Relaxed structures from a DFT study of B at the Σ3 (112)[1-10] symmetric tilt grain boundary in fcc Cu

They can include metastable forms and reference structures, such as a clean host or a free molecule. Learned potentials proposed many of the starting structures, and made any amorphous part.

A periodic cell (BCu232), relaxed in r2SCAN with the first 20 atoms held:
233
Lattice="5.0567 6.1932 0 -5.0567 6.1932 0 0 0 42.5377" pbc="T T T"
Cu 0 0.061 0.922
Cu -1.264 4.151 0.874
Cu 1.264 4.15 0.874
Cu -2.528 6.254 0.922
Cu 0 6.254 0.922
Cu 2.528 6.254 0.922
Cu -1.264 10.344 0.874
Cu 1.264 10.344 0.874
Cu -2.529 3.63 40.982
Cu 0 3.63 40.982
Cu 2.529 3.63 40.982
Cu 0 9.823 40.982
Cu -3.793 5.758 41.424
Cu -1.264 5.758 41.424
Cu 1.264 5.758 41.424
Cu 3.793 5.758 41.424
Cu -1.264 1.926 42.401
Cu 1.264 1.926 42.401
Cu -1.264 8.119 42.401
Cu 1.264 8.119 42.401
Cu 0 2.327 2.019
Cu -2.528 8.52 2.018
Cu 0 8.52 2.018
Cu 2.529 8.52 2.018
Cu -3.793 6.578 2.951
Cu -1.264 6.578 2.95
Cu 1.264 6.578 2.951
Cu 3.792 6.578 2.951
Cu -2.528 4.493 3.226
Cu 0 4.493 3.227
Cu 2.529 4.493 3.225
Cu 0.001 10.686 3.226
Cu -1.265 2.531 4.197
Cu 1.264 2.531 4.197
Cu -1.265 8.724 4.196
Cu 1.264 8.724 4.197
Cu -0.002 0.481 5.017
Cu -2.53 6.674 5.017
Cu -0.002 6.674 5.017
Cu 2.526 6.674 5.018
Cu -1.268 4.61 5.537
Cu 1.261 4.61 5.537
Cu -1.268 10.803 5.536
Cu 1.261 10.803 5.537
Cu -0.004 2.575 6.377
Cu -2.532 8.768 6.377
Cu -0.004 8.768 6.377
Cu 2.524 8.768 6.377
Cu -3.798 6.696 7.137
Cu -1.271 6.696 7.137
Cu 1.258 6.697 7.137
Cu 3.787 6.697 7.138
Cu -2.537 4.635 7.777
Cu -0.009 4.636 7.776
Cu 2.52 4.636 7.776
Cu -0.009 10.829 7.776
Cu -1.273 2.582 8.557
Cu 1.255 2.581 8.556
Cu -1.273 8.775 8.556
Cu 1.255 8.775 8.556
Cu -0.01 0.514 9.293
Cu -2.539 6.707 9.293
Cu -0.011 6.707 9.292
Cu 2.518 6.707 9.292
Cu -1.277 4.646 9.982
Cu 1.251 4.646 9.98
Cu 3.78 4.646 9.981
Cu 1.251 10.839 9.981
Cu -0.013 2.586 10.738
Cu -2.542 8.779 10.735
Cu -0.013 8.779 10.736
Cu 2.515 8.78 10.737
Cu -3.806 6.716 11.466
Cu -1.279 6.715 11.465
Cu 1.248 6.716 11.463
Cu 3.778 6.715 11.463
Cu -2.545 4.653 12.171
Cu -0.016 4.652 12.171
Cu 2.51 4.652 12.167
Cu -0.017 10.845 12.17
Cu -1.28 2.591 12.923
Cu 1.249 2.591 12.925
Cu -1.284 8.784 12.92
Cu 1.246 8.784 12.921
Cu -0.018 0.528 13.639
Cu -2.545 6.721 13.646
Cu -0.021 6.721 13.641
Cu 2.508 6.721 13.635
Cu 3.768 4.657 14.347
Cu -1.283 4.657 14.354
Cu 1.245 4.658 14.352
Cu 1.242 10.851 14.351
Cu -0.015 2.595 15.118
Cu -2.547 8.787 15.123
Cu -0.028 8.788 15.111
Cu 2.505 8.788 15.11
Cu -3.813 6.733 15.818
Cu -1.283 6.726 15.827
Cu 1.239 6.732 15.812
Cu 3.767 6.728 15.805
Cu -2.56 4.663 16.518
Cu -0.012 4.663 16.527
Cu 2.501 4.658 16.53
Cu -0.035 10.855 16.515
Cu -1.285 2.598 17.303
Cu 1.246 2.606 17.344
Cu -1.288 8.781 17.335
Cu 1.226 8.799 17.308
Cu -0.024 0.547 17.966
Cu -2.552 6.747 17.992
Cu -0.012 6.744 18.001
Cu 2.494 6.729 17.964
Cu -1.297 4.68 18.645
Cu 3.76 4.619 18.684
Cu 1.236 4.662 18.731
Cu 1.218 10.867 18.678
Cu 2.482 8.827 19.494
Cu -0.032 2.631 19.585
Cu -2.569 8.812 19.641
Cu -0.023 8.814 19.62
Cu 3.763 6.608 20.044
Cu -3.811 6.697 20.115
Cu -1.272 6.739 20.127
Cu 1.262 6.69 20.152
Cu -1.248 4.421 20.994
Cu -1.306 10.422 21.1
Cu 1.272 10.436 21.066
Cu 1.257 4.252 21.154
Cu -1.485 2.22 21.64
Cu -2.56 6.124 22.135
Cu -0.038 12.251 22.079
Cu -0.013 6.121 22.181
Cu 2.551 6.211 22.204
Cu -1.368 8.226 22.209
Cu 1.132 8.253 22.151
Cu 1.123 1.989 22.273
B -0.831 1.364 23.24
Cu -0.113 3.782 23.32
Cu -2.586 3.893 23.259
Cu 2.474 3.895 23.314
Cu -0.049 10.075 23.293
Cu 1.231 5.837 24.218
Cu -3.821 5.896 24.187
Cu -1.296 5.857 24.2
Cu 3.802 5.825 24.269
Cu 0.011 7.946 24.572
Cu -2.508 7.965 24.625
Cu 2.568 7.954 24.554
Cu 0.075 1.769 24.928
Cu -1.296 3.783 25.549
Cu -1.26 9.941 25.533
Cu 1.254 9.962 25.485
Cu 1.28 3.786 25.552
Cu -0.015 5.842 26.305
Cu 2.524 5.838 26.329
Cu -2.548 5.852 26.3
Cu 0.011 12.016 26.362
Cu -1.252 7.893 26.913
Cu 1.264 7.905 26.872
Cu -1.284 1.703 26.983
Cu 1.308 1.711 27.013
Cu -2.546 3.758 27.711
Cu -0.001 3.752 27.715
Cu 2.547 3.758 27.731
Cu 0.005 9.938 27.717
Cu -3.786 5.815 28.486
Cu -1.27 5.816 28.452
Cu 1.259 5.822 28.454
Cu 3.792 5.818 28.484
Cu 0.004 7.878 29.129
Cu 2.515 7.88 29.144
Cu 0.001 1.683 29.165
Cu -2.507 7.879 29.169
Cu -1.267 3.738 29.895
Cu 1.266 3.742 29.898
Cu -1.256 9.934 29.91
Cu 1.264 9.933 29.907
Cu -2.522 5.801 30.639
Cu -0.002 5.803 30.623
Cu 2.526 5.802 30.635
Cu 0.002 11.994 30.645
Cu -1.267 1.668 31.34
Cu 1.268 1.669 31.345
Cu -1.254 7.862 31.347
Cu 1.262 7.861 31.338
Cu -2.526 3.726 32.085
Cu 0.001 3.727 32.08
Cu 2.53 3.726 32.085
Cu 0.002 9.919 32.091
Cu -3.789 5.786 32.815
Cu -1.26 5.785 32.811
Cu 1.263 5.786 32.807
Cu 3.793 5.785 32.813
Cu 0.001 1.654 33.522
Cu -2.525 7.846 33.523
Cu 0.004 7.846 33.527
Cu 2.529 7.846 33.522
Cu -1.262 3.711 34.271
Cu 1.266 3.711 34.272
Cu -1.263 9.904 34.275
Cu 1.267 9.905 34.274
Cu -2.525 5.77 34.988
Cu 0.003 5.769 34.987
Cu 2.529 5.77 34.985
Cu 0.003 11.963 34.989
Cu -1.262 1.64 35.698
Cu 1.267 1.64 35.697
Cu -1.262 7.832 35.699
Cu 1.267 7.832 35.7
Cu -2.526 3.697 36.471
Cu 0.002 3.697 36.471
Cu 2.53 3.697 36.472
Cu 0.002 9.89 36.472
Cu -3.789 5.752 37.158
Cu -1.262 5.751 37.158
Cu 1.267 5.751 37.157
Cu 3.794 5.752 37.156
Cu 0.003 1.626 37.864
Cu -2.526 7.819 37.864
Cu 0.003 7.819 37.865
Cu 2.532 7.819 37.865
Cu -1.262 3.68 38.691
Cu 1.266 3.68 38.691
Cu -1.262 9.874 38.691
Cu 1.267 9.873 38.691
Cu -2.526 5.729 39.313
Cu 0.002 5.729 39.312
Cu 2.531 5.73 39.312
Cu 0.002 11.923 39.311
Cu -1.26 1.61 40.017
Cu 1.268 1.611 40.018
Cu -1.26 7.804 40.018
Cu 1.268 7.804 40.018

A slab (BCu232), relaxed in r2SCAN with the first 20 atoms held:
233
Lattice="5.0567 6.1932 0 -5.0567 6.1932 0 0 0 54.39" pbc="T T F"
Cu -2.526 3.67 26.237
Cu 0.003 3.67 26.237
Cu 2.531 3.67 26.237
Cu 0.003 9.863 26.237
Cu -3.79 5.796 26.675
Cu -1.262 5.796 26.675
Cu 1.267 5.796 26.675
Cu 3.795 5.796 26.675
Cu -1.262 1.969 27.656
Cu 1.267 1.969 27.656
Cu -1.262 8.162 27.656
Cu 1.267 8.162 27.656
Cu 0.003 0.103 28.703
Cu -1.262 4.193 28.675
Cu 1.267 4.193 28.675
Cu -2.526 6.297 28.703
Cu 0.003 6.297 28.703
Cu 2.531 6.297 28.703
Cu -1.262 10.386 28.675
Cu 1.267 10.386 28.675
Cu -1.275 3.766 6.471
Cu 1.253 3.766 6.471
Cu -1.275 9.959 6.471
Cu 1.253 9.959 6.471
Cu -2.54 5.793 7.099
Cu -0.011 5.793 7.099
Cu 2.517 5.793 7.099
Cu -0.011 11.986 7.099
Cu -1.276 1.643 7.755
Cu 1.252 1.643 7.755
Cu -1.276 7.836 7.755
Cu 1.252 7.836 7.755
Cu -2.54 3.695 8.554
Cu -0.012 3.695 8.554
Cu 2.517 3.695 8.554
Cu -0.012 9.888 8.554
Cu -3.804 5.795 9.267
Cu -1.276 5.795 9.267
Cu 1.253 5.795 9.267
Cu 3.781 5.795 9.267
Cu -0.011 1.659 9.985
Cu -2.539 7.852 9.985
Cu -0.011 7.852 9.985
Cu 2.518 7.852 9.985
Cu -1.274 3.728 10.724
Cu 1.255 3.728 10.724
Cu -1.274 9.921 10.724
Cu 1.255 9.921 10.724
Cu -2.537 5.792 11.454
Cu -0.008 5.792 11.454
Cu 2.52 5.792 11.454
Cu -0.008 11.985 11.454
Cu -1.272 1.662 12.179
Cu 1.256 1.662 12.179
Cu -1.272 7.855 12.179
Cu 1.256 7.855 12.179
Cu -2.536 3.726 12.913
Cu -0.008 3.726 12.913
Cu 2.52 3.726 12.913
Cu -0.008 9.919 12.913
Cu -3.8 5.791 13.645
Cu -1.271 5.791 13.645
Cu 1.257 5.791 13.645
Cu 3.785 5.79 13.645
Cu -0.006 1.66 14.371
Cu -2.534 7.854 14.371
Cu -0.006 7.854 14.371
Cu 2.522 7.854 14.371
Cu -1.269 3.723 15.102
Cu 1.259 3.723 15.102
Cu -1.269 9.917 15.102
Cu 1.259 9.917 15.102
Cu -2.533 5.786 15.833
Cu -0.004 5.787 15.833
Cu 2.524 5.786 15.833
Cu -0.004 11.98 15.833
Cu -1.268 1.658 16.56
Cu 1.26 1.657 16.56
Cu -1.268 7.851 16.56
Cu 1.26 7.851 16.56
Cu -2.532 3.721 17.296
Cu -0.004 3.721 17.296
Cu 2.525 3.721 17.296
Cu -0.004 9.914 17.296
Cu -3.795 5.783 18.023
Cu -1.267 5.783 18.023
Cu 1.262 5.783 18.023
Cu 3.79 5.783 18.023
Cu -0.001 1.655 18.746
Cu -2.53 7.848 18.745
Cu -0.002 7.848 18.746
Cu 2.527 7.848 18.745
Cu -1.265 3.718 19.495
Cu 1.263 3.718 19.495
Cu -1.265 9.911 19.495
Cu 1.263 9.911 19.495
Cu -2.529 5.779 20.21
Cu -0.001 5.779 20.21
Cu 2.528 5.779 20.21
Cu -0.001 11.972 20.21
Cu -1.264 1.652 20.928
Cu 1.264 1.652 20.928
Cu -1.264 7.846 20.929
Cu 1.264 7.845 20.929
Cu -2.528 3.714 21.702
Cu 0 3.714 21.702
Cu 2.529 3.714 21.702
Cu 0 9.907 21.702
Cu -3.791 5.772 22.392
Cu -1.263 5.772 22.392
Cu 1.265 5.772 22.392
Cu 3.794 5.772 22.392
Cu 0.002 1.65 23.104
Cu -2.526 7.843 23.105
Cu 0.002 7.843 23.104
Cu 2.53 7.843 23.105
Cu -1.262 3.71 23.931
Cu 1.266 3.709 23.931
Cu -1.262 9.903 23.931
Cu 1.267 9.903 23.93
Cu -2.525 5.762 24.556
Cu 0.003 5.762 24.556
Cu 2.531 5.762 24.555
Cu 0.003 11.955 24.556
Cu -1.26 1.647 25.266
Cu 1.268 1.647 25.266
Cu -1.26 7.841 25.266
Cu 1.268 7.841 25.266
Cu 0.004 2.364 29.818
Cu -2.524 8.557 29.819
Cu 0.004 8.557 29.819
Cu 2.532 8.557 29.819
Cu -3.788 6.606 30.742
Cu -1.26 6.606 30.742
Cu 1.268 6.606 30.743
Cu 3.797 6.606 30.742
Cu -2.523 4.523 31.042
Cu 0.005 4.522 31.04
Cu 2.533 4.522 31.042
Cu 0.005 10.715 31.041
Cu -1.259 2.553 32.005
Cu 1.269 2.553 32.006
Cu -1.26 8.747 32.006
Cu 1.269 8.746 32.005
Cu 0.004 0.499 32.82
Cu -2.525 6.692 32.82
Cu 0.004 6.692 32.82
Cu 2.532 6.692 32.82
Cu -1.261 4.629 33.357
Cu 1.267 4.629 33.357
Cu -1.26 10.822 33.358
Cu 1.267 10.822 33.357
Cu 0.003 2.591 34.195
Cu -2.526 8.786 34.194
Cu 0.003 8.785 34.193
Cu 2.531 8.785 34.194
Cu -3.79 6.713 34.95
Cu -1.262 6.715 34.951
Cu 1.266 6.715 34.951
Cu 3.794 6.714 34.95
Cu -2.527 4.654 35.6
Cu 0 4.654 35.602
Cu 2.528 4.654 35.6
Cu 0.001 10.847 35.603
Cu -1.264 2.599 36.381
Cu 1.265 2.598 36.38
Cu -1.264 8.792 36.379
Cu 1.264 8.793 36.379
Cu -0.002 0.531 37.114
Cu -2.528 6.725 37.117
Cu -0.001 6.723 37.119
Cu 2.526 6.725 37.117
Cu -3.793 4.664 37.813
Cu -1.267 4.664 37.817
Cu 1.262 4.664 37.816
Cu 3.788 4.664 37.813
Cu -0.002 2.603 38.566
Cu -2.53 8.798 38.567
Cu -0.003 8.796 38.565
Cu 2.525 8.797 38.566
Cu -3.796 6.732 39.294
Cu -1.268 6.732 39.301
Cu 1.261 6.732 39.301
Cu 3.79 6.732 39.294
Cu -2.533 4.67 40.018
Cu -0.004 4.67 40.015
Cu 2.524 4.671 40.018
Cu -0.004 10.86 40.008
Cu -1.271 2.609 40.753
Cu 1.261 2.608 40.752
Cu -1.267 8.802 40.756
Cu 1.258 8.801 40.757
Cu -0.006 0.545 41.477
Cu -2.536 6.739 41.482
Cu -0.006 6.737 41.489
Cu 2.524 6.738 41.482
Cu -3.805 4.675 42.204
Cu -1.271 4.677 42.212
Cu 1.257 4.676 42.212
Cu 3.792 4.675 42.204
Cu -0.007 2.612 42.938
Cu -2.534 8.807 42.944
Cu 2.519 8.806 42.944
Cu -0.007 8.808 42.956
Cu -3.804 6.743 43.667
Cu -1.276 6.743 43.673
Cu 1.259 6.743 43.674
Cu 3.788 6.744 43.667
Cu -2.556 4.672 44.388
Cu -0.009 4.66 44.404
Cu 2.539 4.674 44.388
Cu -0.009 10.877 44.409
Cu -1.271 2.602 45.134
Cu 1.252 2.602 45.133
Cu -1.275 8.812 45.144
Cu 1.255 8.812 45.144
Cu -2.551 6.72 45.846
Cu -0.011 6.698 45.834
Cu 2.53 6.721 45.846
Cu -0.011 0.553 45.85
Cu -1.409 4.616 46.579
Cu 1.387 4.617 46.578
Cu -1.232 10.858 46.652
Cu 1.211 10.857 46.651
Cu -2.491 8.774 47.319
Cu -0.011 8.762 47.32
Cu 2.469 8.774 47.318
Cu -0.011 2.825 47.471
B -0.01 5.09 47.88
Cu -3.828 6.843 47.924
Cu 3.807 6.845 47.923
Cu -1.284 6.675 47.99
Cu 1.261 6.677 47.991

A slab (Cu231), relaxed in r2SCAN with the first 20 atoms held:
231
Lattice="5.0567 6.1932 0 -5.0567 6.1932 0 0 0 54.39" pbc="T T F"
Cu -2.526 3.67 26.237
Cu 0.003 3.67 26.237
Cu 2.531 3.67 26.237
Cu 0.003 9.863 26.237
Cu -3.79 5.796 26.674
Cu -1.262 5.796 26.674
Cu 1.267 5.796 26.674
Cu 3.795 5.796 26.674
Cu -1.262 1.969 27.656
Cu 1.267 1.969 27.656
Cu -1.262 8.162 27.656
Cu 1.267 8.162 27.656
Cu 0.002 0.103 28.703
Cu -1.262 4.193 28.675
Cu 1.267 4.193 28.675
Cu -2.526 6.296 28.703
Cu 0.002 6.296 28.703
Cu 2.531 6.296 28.703
Cu -1.262 10.386 28.675
Cu 1.267 10.386 28.675
Cu -1.278 3.767 6.471
Cu 1.251 3.767 6.471
Cu -1.277 9.96 6.471
Cu 1.251 9.96 6.471
Cu -2.542 5.793 7.099
Cu -0.014 5.794 7.099
Cu 2.515 5.794 7.099
Cu -0.013 11.987 7.099
Cu -1.279 1.644 7.754
Cu 1.25 1.644 7.754
Cu -1.278 7.837 7.754
Cu 1.25 7.837 7.755
Cu -2.542 3.696 8.553
Cu -0.014 3.696 8.554
Cu 2.514 3.696 8.553
Cu -0.014 9.889 8.553
Cu -3.806 5.796 9.266
Cu -1.278 5.796 9.266
Cu 1.25 5.796 9.266
Cu 3.779 5.796 9.266
Cu -0.013 1.66 9.985
Cu -2.541 7.853 9.985
Cu -0.013 7.853 9.985
Cu 2.515 7.853 9.985
Cu -1.276 3.729 10.723
Cu 1.253 3.729 10.723
Cu -1.276 9.922 10.723
Cu 1.252 9.922 10.723
Cu -2.539 5.793 11.453
Cu -0.011 5.793 11.453
Cu 2.518 5.793 11.454
Cu -0.011 11.986 11.453
Cu -1.274 1.663 12.178
Cu 1.254 1.663 12.178
Cu -1.274 7.856 12.178
Cu 1.254 7.856 12.178
Cu -2.538 3.727 12.912
Cu -0.01 3.727 12.912
Cu 2.518 3.727 12.912
Cu -0.01 9.92 12.912
Cu -3.802 5.792 13.644
Cu -1.273 5.791 13.644
Cu 1.255 5.792 13.644
Cu 3.783 5.792 13.644
Cu -0.008 1.661 14.371
Cu -2.536 7.854 14.371
Cu -0.008 7.854 14.371
Cu 2.52 7.854 14.371
Cu -1.271 3.724 15.101
Cu 1.257 3.724 15.101
Cu -1.271 9.918 15.101
Cu 1.257 9.918 15.101
Cu -2.535 5.787 15.833
Cu -0.006 5.787 15.833
Cu 2.522 5.787 15.832
Cu -0.006 11.981 15.832
Cu -1.27 1.658 16.559
Cu 1.258 1.658 16.559
Cu -1.27 7.852 16.559
Cu 1.258 7.852 16.559
Cu -2.534 3.721 17.296
Cu -0.005 3.721 17.295
Cu 2.523 3.721 17.295
Cu -0.005 9.915 17.295
Cu -3.797 5.783 18.022
Cu -1.268 5.783 18.022
Cu 1.26 5.783 18.022
Cu 3.788 5.783 18.022
Cu -0.003 1.655 18.745
Cu -2.531 7.849 18.745
Cu -0.003 7.849 18.745
Cu 2.525 7.849 18.745
Cu -1.267 3.719 19.494
Cu 1.262 3.719 19.494
Cu -1.267 9.912 19.494
Cu 1.262 9.912 19.494
Cu -2.53 5.78 20.21
Cu -0.002 5.78 20.21
Cu 2.526 5.78 20.21
Cu -0.002 11.973 20.21
Cu -1.266 1.653 20.928
Cu 1.263 1.653 20.928
Cu -1.266 7.846 20.928
Cu 1.263 7.846 20.928
Cu -2.529 3.714 21.701
Cu -0.001 3.714 21.701
Cu 2.528 3.714 21.701
Cu -0.001 9.908 21.701
Cu -3.792 5.772 22.391
Cu -1.264 5.772 22.391
Cu 1.264 5.772 22.391
Cu 3.793 5.772 22.391
Cu 0.001 1.65 23.104
Cu -2.527 7.844 23.104
Cu 0.001 7.843 23.104
Cu 2.53 7.843 23.104
Cu -1.263 3.71 23.93
Cu 1.266 3.71 23.93
Cu -1.262 9.903 23.93
Cu 1.266 9.903 23.93
Cu -2.526 5.762 24.555
Cu 0.002 5.762 24.555
Cu 2.531 5.762 24.555
Cu 0.002 11.955 24.555
Cu -1.261 1.648 25.265
Cu 1.267 1.648 25.266
Cu -1.261 7.841 25.266
Cu 1.267 7.841 25.266
Cu 0.004 2.361 29.82
Cu -2.525 8.555 29.82
Cu 0.004 8.555 29.82
Cu 2.532 8.555 29.82
Cu -3.789 6.601 30.741
Cu -1.26 6.601 30.741
Cu 1.268 6.601 30.741
Cu 3.796 6.601 30.741
Cu -2.523 4.517 31.045
Cu 0.005 4.517 31.045
Cu 2.534 4.517 31.046
Cu 0.005 10.71 31.046
Cu -1.259 2.544 32.008
Cu 1.269 2.545 32.008
Cu -1.26 8.738 32.007
Cu 1.269 8.738 32.008
Cu 0.004 0.487 32.82
Cu -2.525 6.68 32.82
Cu 0.003 6.68 32.82
Cu 2.532 6.68 32.82
Cu -1.262 4.616 33.362
Cu 1.267 4.616 33.363
Cu -1.261 10.81 33.364
Cu 1.267 10.809 33.363
Cu 0.002 2.577 34.197
Cu -2.526 8.771 34.196
Cu 0.003 8.771 34.196
Cu 2.532 8.771 34.197
Cu -3.791 6.698 34.952
Cu -1.262 6.698 34.953
Cu 1.266 6.699 34.952
Cu 3.794 6.698 34.952
Cu -2.528 4.637 35.606
Cu 0 4.637 35.606
Cu 2.528 4.637 35.607
Cu 0.001 10.83 35.608
Cu -1.265 2.581 36.386
Cu 1.263 2.581 36.383
Cu -1.265 8.774 36.382
Cu 1.264 8.774 36.383
Cu -0.002 0.513 37.12
Cu -2.53 6.706 37.119
Cu -0.001 6.706 37.12
Cu 2.526 6.706 37.12
Cu -1.267 4.645 37.818
Cu 1.26 4.644 37.82
Cu 3.79 4.645 37.819
Cu 1.263 10.838 37.82
Cu -0.002 2.583 38.572
Cu -2.531 8.777 38.568
Cu -0.003 8.776 38.568
Cu 2.525 8.777 38.572
Cu -3.796 6.711 39.303
Cu -1.268 6.711 39.301
Cu 1.26 6.711 39.303
Cu 3.789 6.712 39.302
Cu -2.531 4.649 40.02
Cu -0.007 4.649 40.021
Cu 2.521 4.649 40.017
Cu -0.003 10.842 40.017
Cu -1.27 2.587 40.758
Cu 1.26 2.586 40.758
Cu -1.27 8.78 40.752
Cu 1.257 8.78 40.758
Cu -0.006 0.521 41.488
Cu -2.533 6.713 41.489
Cu -0.008 6.713 41.489
Cu 2.522 6.714 41.488
Cu -3.797 4.651 42.216
Cu -1.271 4.651 42.227
Cu 1.255 4.651 42.216
Cu 3.786 4.652 42.206
Cu -0.005 2.59 42.947
Cu -2.531 8.78 42.944
Cu -0.012 8.78 42.943
Cu 2.519 8.783 42.947
Cu -3.796 6.715 43.674
Cu -1.273 6.716 43.684
Cu 1.25 6.715 43.674
Cu 3.784 6.718 43.675
Cu 2.524 4.644 44.4
Cu -2.541 4.655 44.422
Cu -0.007 4.656 44.423
Cu -0.015 10.837 44.4
Cu -1.274 2.591 45.127
Cu 1.256 2.584 45.122
Cu -1.275 8.772 45.137
Cu 1.251 8.778 45.122
Cu -0.005 0.488 45.83
Cu 2.512 6.682 45.83
Cu -2.509 6.689 45.891
Cu -0.041 6.689 45.892
Cu -1.275 4.645 46.627
Cu 1.253 4.638 46.627
Cu -1.274 10.823 46.642
Cu 1.255 10.831 46.627
Cu -0.008 2.606 47.289
Cu -2.539 8.77 47.26
Cu -0.009 8.77 47.259
Cu 2.517 8.799 47.289
Cu -3.854 6.759 47.901
Cu 1.306 6.759 47.901
Cu 3.783 6.773 47.912
